Relaxed structures from a DFT study of Cu substituting for Al at the Σ3 (112)[1-10] symmetric tilt grain boundary in CsCl-type RhAl

They can include metastable forms and reference structures, such as a clean host or a free molecule. Learned potentials proposed many of the starting structures, and made any amorphous part.

A periodic cell (Al95CuRh96), relaxed in r2SCAN with the first 24 atoms held:
192
Lattice="8.4246 5.159 0 -8.4246 5.159 0 0 0 29.5467" pbc="T T T"
Rh -2.107 2.631 0
Rh 2.106 2.631 0
Al -6.319 5.204 0
Al -2.106 5.204 0
Al 2.106 5.204 0
Al 6.318 5.204 0
Rh -2.106 7.79 0
Rh 2.106 7.79 0
Al 0 1.769 1.339
Al -4.212 6.928 1.339
Al 0 6.928 1.339
Al 4.212 6.928 1.339
Rh -4.213 4.329 1.374
Rh 0 4.329 1.374
Rh 4.213 4.329 1.374
Rh 0 9.488 1.374
Al 0 1.769 28.207
Rh -4.213 4.329 28.173
Rh 0 4.329 28.173
Rh 4.213 4.329 28.173
Al -4.212 6.928 28.207
Al 0 6.928 28.207
Al 4.212 6.928 28.207
Rh 0 9.488 28.173
Al -2.106 3.461 2.483
Al 2.107 3.461 2.483
Rh -6.317 6.054 2.512
Rh -2.106 6.054 2.512
Rh 2.107 6.054 2.511
Rh 6.319 6.054 2.511
Al -2.106 8.62 2.483
Al 2.107 8.62 2.484
Al 0.002 0.018 3.729
Al -4.211 5.178 3.731
Al 0.001 5.177 3.729
Al 4.214 5.177 3.729
Rh -4.211 2.593 3.777
Rh 0.001 2.592 3.777
Rh 4.213 2.592 3.778
Rh 0.001 7.751 3.777
Al -2.104 1.728 4.948
Al 2.108 6.886 4.948
Al 2.108 1.727 4.95
Rh -6.317 4.312 4.958
Rh -2.104 4.312 4.958
Rh 2.108 4.311 4.957
Rh 6.32 4.311 4.957
Al -2.105 6.886 4.95
Rh 0.003 0.861 6.179
Al -4.21 3.45 6.18
Al 0.003 3.447 6.18
Al 4.215 3.448 6.183
Rh -4.21 6.022 6.184
Rh 0.002 6.02 6.179
Rh 4.215 6.021 6.177
Al 0.002 8.607 6.18
Rh -2.103 2.583 7.387
Rh 2.11 2.581 7.392
Al -6.315 5.162 7.397
Al -2.103 5.162 7.397
Al 2.11 5.16 7.392
Al 6.32 5.161 7.391
Rh -2.104 7.74 7.392
Rh 2.109 7.742 7.387
Al 0.003 1.713 8.604
Rh -4.208 4.303 8.602
Rh 0.007 4.299 8.601
Rh 4.216 4.306 8.601
Al -4.208 6.878 8.623
Al 0.005 6.872 8.604
Al 4.216 6.874 8.603
Rh 0.001 9.458 8.601
Al -2.099 3.435 9.833
Al 2.117 3.434 9.84
Rh -6.322 6.008 9.827
Rh -2.093 6.008 9.827
Rh 2.115 6.014 9.813
Rh 6.32 6.014 9.813
Al -2.107 8.593 9.84
Al 2.108 8.594 9.833
Rh 0.006 2.565 11.001
Rh -4.207 7.723 11
Rh 0.005 7.724 11.001
Rh 4.218 7.732 10.994
Al -4.207 5.15 11.054
Al 0.016 5.143 11.055
Al 4.217 5.124 11.08
Al -0.007 10.302 11.055
Al -2.1 1.708 12.291
Al 2.143 1.734 12.321
Rh -6.321 4.273 12.26
Rh -2.093 4.272 12.26
Rh 2.107 4.286 12.255
Rh 6.329 4.285 12.254
Al -2.13 6.893 12.32
Al 2.111 6.867 12.29
Rh 0.008 0.842 13.403
Al -4.207 3.409 13.429
Al 0.01 3.405 13.433
Rh -4.204 5.976 13.409
Rh 0.006 6.001 13.403
Rh 4.219 6.043 13.397
Al 0.002 8.564 13.432
Cu 4.218 3.41 13.565
Al 2.135 5.092 14.744
Al 6.305 5.092 14.744
Rh -2.096 2.527 14.777
Rh 2.035 2.494 14.806
Al -6.308 5.107 14.77
Al -2.1 5.107 14.77
Rh -2.023 7.654 14.804
Rh 2.109 7.686 14.776
Al 4.218 3.374 16.014
Rh -0.003 0.821 16.141
Al -4.207 3.384 16.106
Al 0 3.388 16.111
Rh -4.205 5.978 16.143
Rh 0.016 5.98 16.14
Rh 4.219 5.985 16.128
Al 0.011 8.547 16.111
Al -2.104 1.69 17.247
Al 2.111 1.692 17.248
Al 2.115 6.849 17.247
Al -2.099 6.851 17.248
Rh -6.315 4.257 17.285
Rh -2.099 4.257 17.285
Rh 2.119 4.261 17.273
Rh 6.316 4.261 17.272
Rh 0.005 2.559 18.545
Al -4.208 5.137 18.495
Al 0.01 5.133 18.492
Al 4.217 5.132 18.483
Rh -4.207 7.723 18.525
Rh 0.004 7.718 18.545
Rh 4.217 7.718 18.543
Al -0.001 10.292 18.492
Al -2.101 3.427 19.713
Al 2.113 3.428 19.706
Rh -6.314 6.003 19.721
Rh -2.102 6.003 19.721
Rh 2.112 6.003 19.723
Rh 6.321 6.003 19.723
Al -2.105 8.587 19.706
Al 2.11 8.586 19.713
Al 0.003 1.707 20.943
Rh -4.209 4.295 20.944
Rh 0.004 4.294 20.944
Rh 4.216 4.294 20.94
Al -4.209 6.87 20.933
Al 0.004 6.866 20.943
Al 4.216 6.866 20.943
Rh 0.002 9.453 20.944
Rh -2.103 2.576 22.156
Rh 2.11 2.576 22.153
Al -6.316 5.156 22.154
Al -2.103 5.156 22.154
Al 2.109 5.155 22.154
Al 6.321 5.155 22.154
Rh -2.104 7.735 22.153
Rh 2.109 7.735 22.156
Rh 0.002 0.857 23.367
Al -4.21 3.444 23.367
Al 0.003 3.443 23.367
Al 4.214 3.443 23.366
Rh -4.21 6.016 23.365
Rh 0.002 6.016 23.367
Rh 4.215 6.015 23.366
Al 0.002 8.602 23.367
Al -2.105 1.724 24.598
Al 2.108 1.724 24.597
Rh -6.317 4.308 24.588
Rh -2.105 4.308 24.588
Rh 2.108 4.307 24.588
Rh 6.32 4.307 24.588
Al -2.105 6.883 24.597
Al 2.108 6.882 24.598
Al 0.001 0.015 25.818
Rh -4.211 2.589 25.769
Rh 0.001 2.589 25.769
Rh 4.213 2.589 25.768
Al -4.211 5.174 25.817
Al 0.001 5.174 25.817
Al 4.214 5.174 25.817
Rh 0.001 7.748 25.769
Rh -6.318 6.053 27.034
Rh -2.106 6.053 27.034
Rh 2.107 6.053 27.034
Rh 6.319 6.053 27.035
Al -2.106 3.46 27.064
Al 2.107 3.459 27.064
Al -2.106 8.618 27.064
Al 2.107 8.619 27.064

A periodic cell (Al95CuRh96), relaxed in r2SCAN with the first 24 atoms held:
192
Lattice="8.4246 5.159 0 -8.4246 5.159 0 0 0 29.5467" pbc="T T T"
Rh -2.107 2.631 0
Rh 2.106 2.631 0
Al -6.319 5.204 0
Al -2.106 5.204 0
Al 2.106 5.204 0
Al 6.318 5.204 0
Rh -2.106 7.79 0
Rh 2.106 7.79 0
Al 0 1.769 1.339
Al -4.212 6.928 1.339
Al 0 6.928 1.339
Al 4.212 6.928 1.339
Rh -4.213 4.329 1.374
Rh 0 4.329 1.374
Rh 4.213 4.329 1.374
Rh 0 9.488 1.374
Al 0 1.769 28.207
Rh -4.213 4.329 28.173
Rh 0 4.329 28.173
Rh 4.213 4.329 28.173
Al -4.212 6.928 28.207
Al 0 6.928 28.207
Al 4.212 6.928 28.207
Rh 0 9.488 28.173
Al -2.106 3.46 2.485
Al 2.107 3.459 2.483
Rh -6.318 6.052 2.511
Rh -2.105 6.052 2.512
Rh 2.107 6.052 2.511
Rh 6.319 6.053 2.51
Al -2.105 8.618 2.483
Al 2.107 8.618 2.483
Al 0.001 0.015 3.728
Al -4.21 5.173 3.729
Al 0.001 5.173 3.729
Al 4.214 5.174 3.728
Rh -4.211 2.589 3.776
Rh 0.001 2.589 3.776
Rh 4.213 2.588 3.776
Rh 0.001 7.747 3.776
Al -2.105 1.724 4.947
Al 2.108 1.722 4.947
Al 2.107 6.881 4.947
Rh -6.317 4.306 4.956
Rh -2.104 4.308 4.96
Rh 2.108 4.306 4.955
Rh 6.32 4.308 4.953
Al -2.105 6.882 4.951
Rh 0.002 0.856 6.174
Al -4.21 3.442 6.18
Al 0.002 3.442 6.18
Al 4.216 3.441 6.178
Rh -4.21 6.013 6.178
Rh 0.002 6.013 6.177
Rh 4.215 6.015 6.174
Al 0.001 8.6 6.178
Rh -2.103 2.575 7.387
Rh 2.112 2.571 7.386
Al -6.318 5.151 7.391
Al -2.103 5.157 7.407
Al 2.111 5.15 7.391
Al 6.321 5.153 7.39
Rh -2.103 7.737 7.385
Rh 2.107 7.73 7.386
Al 0.005 1.704 8.601
Rh -4.216 4.287 8.6
Rh 0.011 4.287 8.6
Rh 4.221 4.293 8.592
Al -4.205 6.862 8.604
Al 0.001 6.862 8.603
Al 4.215 6.863 8.601
Rh -0.001 9.452 8.592
Al -2.102 3.429 9.835
Al 2.117 3.422 9.834
Rh -6.317 5.993 9.816
Rh -2.101 5.997 9.81
Rh 2.113 5.993 9.815
Rh 6.323 6.005 9.811
Al 2.103 8.581 9.834
Al -2.102 8.565 9.863
Rh 0.011 2.559 10.997
Al 4.218 5.135 11.046
Rh -4.229 7.722 10.988
Rh 0.026 7.721 10.987
Rh 4.211 7.719 10.997
Al 0.003 10.293 11.046
Al -4.186 5.151 11.061
Al -0.017 5.151 11.06
Al -2.101 1.702 12.29
Al 2.114 1.692 12.289
Rh -2.1 4.242 12.271
Rh -6.322 4.258 12.263
Rh 2.119 4.258 12.264
Rh 6.323 4.307 12.26
Cu -2.101 6.877 12.31
Al 2.11 6.851 12.289
Rh 0.012 0.83 13.408
Al -4.211 3.384 13.426
Al 0.01 3.383 13.426
Al 4.253 3.355 13.409
Rh -4.236 5.964 13.415
Rh 0.036 5.964 13.414
Rh 4.213 5.99 13.408
Al -0.031 8.513 13.408
Al -2.098 5.141 14.738
Rh -2.1 2.532 14.779
Rh 2.112 2.534 14.775
Al -6.303 5.119 14.76
Al 2.106 5.119 14.76
Al 6.326 5.121 14.766
Rh -2.1 7.706 14.809
Rh 2.113 7.694 14.775
Rh 0.009 0.843 16.144
Al -4.206 3.406 16.105
Al 0.004 3.406 16.104
Al 4.217 3.408 16.098
Rh -4.2 6.005 16.149
Rh 0.001 6.005 16.149
Rh 4.217 6.002 16.144
Al 0.007 8.567 16.098
Al -2.1 1.711 17.25
Al 2.114 1.708 17.248
Al 2.11 6.868 17.248
Rh -6.313 4.275 17.279
Rh -2.101 4.276 17.28
Rh 2.112 4.275 17.279
Rh 6.324 4.279 17.282
Al -2.1 6.871 17.254
Rh -4.208 2.577 18.545
Rh 0.006 2.577 18.545
Al -4.207 5.151 18.496
Al 0.004 5.151 18.496
Al 4.217 5.151 18.495
Rh -4.208 7.737 18.546
Rh 0.005 7.737 18.546
Al 0.005 10.31 18.495
Al -2.102 3.441 19.712
Al 2.11 3.441 19.713
Rh -6.314 6.016 19.724
Rh -2.102 6.016 19.725
Rh 2.11 6.016 19.724
Rh 6.323 6.015 19.723
Al -2.102 8.6 19.714
Al 2.11 8.6 19.713
Al 0.004 1.72 20.944
Rh -4.209 4.306 20.946
Rh 0.003 4.306 20.946
Rh 4.216 4.306 20.946
Al -4.209 6.879 20.944
Al 0.004 6.878 20.944
Al 4.216 6.878 20.944
Rh 0.004 9.465 20.946
Rh -2.103 2.585 22.156
Rh 2.109 2.585 22.157
Al -6.316 5.165 22.156
Al -2.103 5.165 22.157
Al 2.109 5.165 22.156
Al 6.321 5.165 22.156
Rh -2.103 7.744 22.157
Rh 2.109 7.744 22.157
Rh 0.002 0.864 23.368
Al -4.21 3.451 23.369
Al 0.002 3.451 23.369
Al 4.214 3.451 23.369
Rh -4.21 6.023 23.368
Rh 0.002 6.023 23.368
Rh 4.215 6.023 23.368
Al 0.002 8.61 23.369
Al -2.105 1.729 24.599
Al 2.108 1.729 24.599
Rh -6.317 4.313 24.59
Rh -2.105 4.313 24.59
Rh 2.108 4.313 24.59
Rh 6.32 4.314 24.59
Al -2.105 6.888 24.599
Al 2.108 6.888 24.599
Al 0.001 0.019 25.819
Rh -4.211 2.593 25.77
Rh 0.001 2.593 25.77
Rh 4.213 2.593 25.77
Al -4.211 5.178 25.819
Al 0.001 5.178 25.819
Al 4.214 5.178 25.819
Rh 0.001 7.752 25.77
Rh -6.318 6.055 27.035
Rh -2.105 6.055 27.035
Rh 2.107 6.055 27.035
Rh 6.319 6.055 27.035
Al -2.106 3.462 27.065
Al 2.107 3.462 27.065
Al -2.106 8.621 27.065
Al 2.107 8.621 27.065

A periodic cell (Al95CuRh96), relaxed in r2SCAN with the first 24 atoms held:
192
Lattice="8.4246 5.159 0 -8.4246 5.159 0 0 0 29.5467" pbc="T T T"
Rh -2.107 2.631 0
Rh 2.106 2.631 0
Al -6.319 5.204 0
Al -2.106 5.204 0
Al 2.106 5.204 0
Al 6.318 5.204 0
Rh -2.106 7.79 0
Rh 2.106 7.79 0
Al 0 1.769 1.339
Al -4.212 6.928 1.339
Al 0 6.928 1.339
Al 4.212 6.928 1.339
Rh -4.213 4.329 1.374
Rh 0 4.329 1.374
Rh 4.213 4.329 1.374
Rh 0 9.488 1.374
Al 0 1.769 28.207
Rh -4.213 4.329 28.173
Rh 0 4.329 28.173
Rh 4.213 4.329 28.173
Al -4.212 6.928 28.207
Al 0 6.928 28.207
Al 4.212 6.928 28.207
Rh 0 9.488 28.173
Al -2.106 3.46 2.482
Al 2.107 3.46 2.482
Rh -6.318 6.053 2.511
Rh -2.105 6.053 2.511
Rh 2.107 6.053 2.511
Rh 6.319 6.053 2.511
Al -2.106 8.619 2.482
Al 2.107 8.619 2.482
Al 0.001 0.016 3.728
Al -4.211 5.175 3.728
Al 0.001 5.175 3.728
Al 4.214 5.175 3.728
Rh -4.212 2.59 3.776
Rh 0.001 2.59 3.776
Rh 4.213 2.59 3.776
Rh 0.001 7.749 3.776
Al -2.105 1.725 4.946
Al 2.107 1.725 4.947
Al -2.105 6.884 4.947
Al 2.108 6.884 4.947
Rh -6.317 4.309 4.956
Rh -2.105 4.309 4.955
Rh 2.108 4.309 4.956
Rh 6.32 4.309 4.957
Rh 0.002 0.858 6.176
Al -4.21 3.445 6.176
Al 0.002 3.445 6.176
Al 4.214 3.444 6.177
Rh -4.21 6.018 6.177
Rh 0.002 6.018 6.177
Rh 4.214 6.017 6.176
Al 0.002 8.603 6.178
Rh -2.103 2.58 7.385
Rh 2.109 2.577 7.388
Al -6.316 5.157 7.39
Al -2.103 5.157 7.389
Al 2.109 5.157 7.39
Al 6.321 5.158 7.391
Rh -2.103 7.737 7.389
Rh 2.11 7.736 7.388
Al 0.003 1.71 8.601
Rh -4.209 4.297 8.598
Rh 0.004 4.297 8.598
Rh 4.214 4.295 8.599
Al -4.209 6.869 8.603
Al 0.004 6.869 8.603
Al 4.217 6.869 8.601
Rh 0.005 9.454 8.599
Al -2.102 3.429 9.832
Al 2.108 3.428 9.834
Rh -6.316 6.003 9.82
Rh -2.102 6.005 9.819
Rh 2.112 6.004 9.819
Rh 6.323 6.013 9.811
Al -2.102 8.589 9.832
Al 2.113 8.587 9.834
Rh 0.001 2.563 10.998
Rh -4.214 7.718 11.002
Rh 0.012 7.718 11.002
Rh 4.221 7.722 10.998
Al 0.006 10.299 11.05
Al -4.21 5.137 11.05
Al 0.008 5.136 11.05
Al 4.215 5.14 11.05
Rh 6.324 4.267 12.213
Al -2.1 1.676 12.329
Al 2.106 1.694 12.302
Rh -6.314 4.257 12.264
Rh -2.101 4.262 12.256
Rh 2.113 4.257 12.264
Al -2.1 6.858 12.293
Al 2.118 6.853 12.302
Rh 0.025 0.831 13.405
Al -4.209 3.387 13.436
Al 0.008 3.386 13.436
Al 4.256 3.409 13.445
Rh -4.21 5.987 13.401
Rh 0.011 5.986 13.401
Rh 4.201 5.991 13.405
Al -0.032 8.568 13.445
Rh -2.1 2.545 14.774
Rh 2.134 2.533 14.774
Cu 6.324 5.047 14.774
Al -6.306 5.113 14.774
Al -2.098 5.088 14.774
Al 2.11 5.113 14.774
Rh -2.098 7.602 14.773
Rh 2.092 7.692 14.774
Rh 0.025 0.832 16.142
Al -4.209 3.388 16.111
Al 0.008 3.388 16.111
Al 4.256 3.41 16.102
Rh -4.21 5.988 16.146
Rh 0.011 5.987 16.146
Rh 4.201 5.992 16.142
Al -0.033 8.569 16.101
Al -2.1 1.677 17.219
Al 2.106 1.695 17.245
Al 2.117 6.854 17.245
Rh -6.315 4.258 17.283
Rh -2.101 4.263 17.291
Rh 2.113 4.258 17.283
Rh 6.324 4.268 17.334
Al -2.1 6.859 17.254
Rh 0.001 2.564 18.549
Al -4.21 5.138 18.497
Al 0.008 5.138 18.497
Al 4.215 5.141 18.497
Rh -4.214 7.719 18.546
Rh 0.011 7.719 18.545
Rh 4.221 7.723 18.55
Al 0.007 10.3 18.497
Al -2.102 3.43 19.715
Al 2.108 3.429 19.713
Rh -6.316 6.005 19.727
Rh -2.102 6.006 19.728
Rh 2.112 6.005 19.727
Rh 6.323 6.014 19.736
Al -2.102 8.591 19.715
Al 2.112 8.588 19.713
Al 0.003 1.711 20.947
Rh -4.209 4.298 20.949
Rh 0.004 4.298 20.949
Rh 4.214 4.296 20.948
Al -4.209 6.87 20.944
Al 0.004 6.87 20.944
Al 4.217 6.87 20.947
Rh 0.005 9.455 20.948
Rh -2.103 2.581 22.162
Rh 2.109 2.578 22.159
Al -6.316 5.157 22.157
Al -2.103 5.159 22.158
Al 2.109 5.157 22.157
Al 6.321 5.159 22.156
Rh -2.103 7.737 22.158
Rh 2.11 7.737 22.159
Rh 0.002 0.859 23.371
Al -4.21 3.446 23.37
Al 0.002 3.446 23.37
Al 4.214 3.445 23.369
Rh -4.21 6.018 23.37
Rh 0.002 6.018 23.37
Rh 4.215 6.018 23.37
Al 0.002 8.604 23.369
Al -2.105 1.726 24.6
Al 2.108 1.725 24.6
Rh -6.317 4.309 24.591
Rh -2.104 4.31 24.592
Rh 2.108 4.309 24.591
Rh 6.32 4.309 24.59
Al -2.105 6.885 24.6
Al 2.108 6.884 24.6
Al 0.001 0.016 25.819
Rh -4.212 2.591 25.771
Rh 0.001 2.591 25.771
Rh 4.213 2.591 25.77
Al -4.211 5.176 25.819
Al 0.001 5.176 25.819
Al 4.214 5.175 25.819
Rh 0.001 7.75 25.77
Rh -6.318 6.053 27.036
Rh -2.105 6.054 27.036
Rh 2.107 6.053 27.036
Rh 6.319 6.054 27.036
Al -2.106 3.46 27.065
Al 2.107 3.46 27.065
Al -2.105 8.619 27.065
Al 2.107 8.619 27.065

A slab (Al95CuRh96), relaxed in r2SCAN with the first 24 atoms held:
192
Lattice="8.4246 5.159 0 -8.4246 5.159 0 0 0 41.01" pbc="T T F"
Rh -4.213 4.344 18.525
Rh 0 4.344 18.525
Rh 4.213 4.344 18.525
Rh 0 9.503 18.525
Al 0 1.785 18.557
Al -4.212 6.944 18.557
Al 0 6.944 18.557
Al 4.212 6.944 18.557
Rh -2.107 2.648 19.896
Rh 2.106 2.648 19.896
Al -6.319 5.22 19.896
Al -2.106 5.22 19.896
Al 2.106 5.22 19.896
Al 6.318 5.22 19.896
Rh -2.106 7.807 19.896
Rh 2.106 7.807 19.896
Al 0 1.784 21.236
Al -4.212 6.943 21.236
Al 0 6.943 21.236
Al 4.212 6.943 21.236
Rh -4.213 4.344 21.27
Rh 0 4.344 21.27
Rh 4.213 4.344 21.27
Rh 0 9.503 21.27
Cu -4.219 3.358 6.463
Al -0.019 3.445 6.525
Al 4.207 3.405 6.509
Al 0.007 8.604 6.526
Rh -0.03 0.87 6.59
Rh 4.208 5.904 6.578
Rh -4.218 6.036 6.593
Rh 0.021 6.029 6.591
Al -2.154 1.703 7.531
Al 2.092 1.683 7.546
Al -2.103 6.843 7.545
Al 2.144 6.862 7.531
Rh -6.325 4.247 7.676
Rh -2.11 4.247 7.676
Rh 2.091 4.228 7.662
Rh 6.323 4.229 7.662
Al -4.218 5.132 8.839
Rh -0.006 2.569 8.924
Al -0.019 5.152 8.852
Al 4.206 5.152 8.857
Rh -4.218 7.728 8.926
Rh -0.006 7.727 8.924
Rh 4.206 7.724 8.931
Al 0.008 10.311 8.852
Al -2.116 3.439 10.043
Al 2.098 3.441 10.044
Al -2.11 8.599 10.045
Al 2.103 8.598 10.042
Rh -6.321 6.024 10.108
Rh -2.115 6.024 10.108
Rh 2.09 6.018 10.1
Rh 6.323 6.017 10.099
Al -0.005 1.719 11.297
Rh -4.218 4.309 11.314
Rh -0.008 4.3 11.309
Rh 4.207 4.303 11.306
Al -4.218 6.88 11.297
Al -0.007 6.878 11.297
Al 4.207 6.883 11.278
Rh -0.003 9.459 11.309
Rh -2.112 2.597 12.524
Rh 2.101 2.598 12.525
Al -6.323 5.17 12.505
Al -2.112 5.17 12.505
Al 2.101 5.172 12.499
Al 6.314 5.172 12.499
Rh -2.112 7.757 12.525
Rh 2.102 7.756 12.523
Rh -0.004 0.873 13.725
Al -4.216 3.461 13.719
Al -0.005 3.46 13.721
Al 4.208 3.461 13.721
Rh -4.216 6.034 13.728
Rh -0.004 6.032 13.725
Rh 4.208 6.033 13.719
Al -0.003 8.619 13.72
Al -2.109 1.742 14.948
Al 2.103 1.742 14.949
Rh -6.321 4.328 14.948
Rh -2.109 4.328 14.948
Rh 2.103 4.328 14.945
Rh 6.315 4.328 14.945
Al -2.109 6.901 14.949
Al 2.103 6.901 14.948
Rh -4.214 2.606 16.123
Rh -0.002 2.607 16.124
Rh 4.21 2.607 16.125
Rh -0.002 7.765 16.124
Al -0.002 0.033 16.169
Al -4.215 5.192 16.17
Al -0.002 5.192 16.169
Al 4.21 5.192 16.168
Al -2.107 3.476 17.414
Al 2.105 3.476 17.414
Rh -6.32 6.069 17.388
Rh -2.107 6.069 17.389
Rh 2.105 6.069 17.387
Rh 6.317 6.069 17.387
Al -2.107 8.635 17.413
Al 2.105 8.635 17.414
Al -2.107 3.475 22.377
Al 2.106 3.475 22.377
Rh -6.32 6.068 22.406
Rh -2.107 6.068 22.407
Rh 2.105 6.068 22.406
Rh 6.317 6.069 22.406
Al -2.107 8.634 22.377
Al 2.105 8.634 22.377
Al -0.002 0.032 23.625
Al -4.215 5.191 23.625
Al -0.002 5.191 23.625
Al 4.21 5.191 23.625
Rh -4.214 2.606 23.671
Rh -0.002 2.607 23.671
Rh 4.21 2.606 23.671
Rh -0.002 7.766 23.671
Al -2.109 1.74 24.841
Al 2.103 1.74 24.841
Al -2.109 6.899 24.841
Al 2.103 6.899 24.841
Rh -6.321 4.324 24.851
Rh -2.109 4.324 24.851
Rh 2.103 4.324 24.851
Rh 6.315 4.324 24.851
Rh -0.004 0.877 26.071
Al -4.216 3.461 26.075
Al -0.004 3.461 26.075
Al 4.208 3.461 26.075
Rh -4.217 6.035 26.071
Rh -0.004 6.035 26.071
Rh 4.208 6.035 26.071
Al -0.004 8.62 26.075
Rh -2.111 2.591 27.28
Rh 2.101 2.591 27.28
Al -6.324 5.171 27.282
Al -2.111 5.171 27.282
Al 2.101 5.171 27.282
Al 6.313 5.171 27.282
Rh -2.111 7.75 27.28
Rh 2.101 7.75 27.28
Al -0.006 1.726 28.509
Rh -4.219 4.313 28.489
Rh -0.006 4.313 28.489
Rh 4.206 4.313 28.489
Al -4.218 6.885 28.509
Al -0.006 6.885 28.509
Al 4.206 6.885 28.509
Rh -0.007 9.472 28.489
Al -2.113 3.435 29.714
Al 2.099 3.435 29.714
Rh -6.325 6.014 29.702
Rh -2.113 6.014 29.702
Rh 2.099 6.014 29.702
Rh 6.311 6.014 29.702
Al -2.113 8.594 29.714
Al 2.099 8.594 29.714
Rh -0.008 2.577 30.906
Rh 4.205 2.577 30.906
Rh -0.008 7.736 30.906
Rh 4.205 7.736 30.906
Al -4.22 5.154 30.972
Al -0.008 5.154 30.972
Al 4.205 5.154 30.972
Al 8.417 5.154 30.972
Rh -6.326 4.281 32.092
Rh -2.114 4.281 32.092
Rh 2.098 4.281 32.092
Rh 6.311 4.281 32.092
Al -2.114 1.707 32.151
Al 2.099 1.707 32.151
Al -2.114 6.866 32.151
Al 2.099 6.866 32.151
Rh -0.006 0.785 33.357
Rh -4.218 5.944 33.357
Rh -0.006 5.944 33.357
Rh 4.207 5.944 33.357
Al -4.219 3.388 33.482
Al -0.007 3.388 33.482
Al 4.206 3.388 33.482
Al -0.007 8.547 33.482
Rh -2.112 2.547 34.42
Rh 2.1 2.547 34.42
Rh -2.112 7.706 34.42
Rh 2.1 7.706 34.42
Al -6.324 5.136 34.494
Al -2.112 5.136 34.494
Al 2.1 5.136 34.494
Al 6.313 5.136 34.494
